Relaxed structures from a DFT study of gaseous WO(OMe)2; name: dimethoxooxotungsten

They can include metastable forms and fragments. An ion may have rearranged or come apart. Learned potentials proposed many of the starting structures.

The neutral form of WO(OMe)2 (2 C, 6 H, 3 O and 1 W atoms, singlet), relaxed in ωB97X-D3(BJ):
12
pbc="F F F"
W 0.27 -0.054 -0.386
O 1.234 -0.252 -1.758
C 1.85 -1.613 1.827
O 0.868 -0.842 1.168
H 2.64 -1.905 1.133
H 2.277 -1.02 2.639
H 1.377 -2.506 2.241
C -2.14 1.672 -1.415
O -1.275 0.926 -0.585
H -2.223 2.685 -1.016
H -3.124 1.199 -1.413
H -1.754 1.711 -2.436

The cation of WO(OMe)2 (2 C, 6 H, 3 O and 1 W atoms, charge +1, doublet), relaxed in ωB97X-D3(BJ):
12
pbc="F F F"
W 0.122 -0.577 -0.731
O 1.234 -0.461 -1.974
C 1.79 -1.441 1.845
O 0.808 -1.154 0.829
H 2.771 -1.497 1.376
H 1.745 -0.643 2.585
H 1.514 -2.394 2.293
C -2.039 1.706 -1.272
O -1.269 0.556 -0.869
H -1.998 2.433 -0.463
H -3.061 1.365 -1.428
H -1.615 2.106 -2.191

The anion of WO(OMe)2 (2 C, 6 H, 3 O and 1 W atoms, charge -1, doublet), relaxed in ωB97X-D3(BJ):
12
pbc="F F F"
W 0.249 -0.613 -0.914
O 1.454 -0.551 -2.138
C 1.574 -1.238 1.768
O 0.524 -1.36 0.86
H 2.348 -1.997 1.582
H 2.055 -0.252 1.716
H 1.202 -1.383 2.794
C -1.886 1.52 -1.128
O -1.505 0.179 -1.237
H -1.801 1.895 -0.098
H -2.937 1.626 -1.44
H -1.277 2.175 -1.765
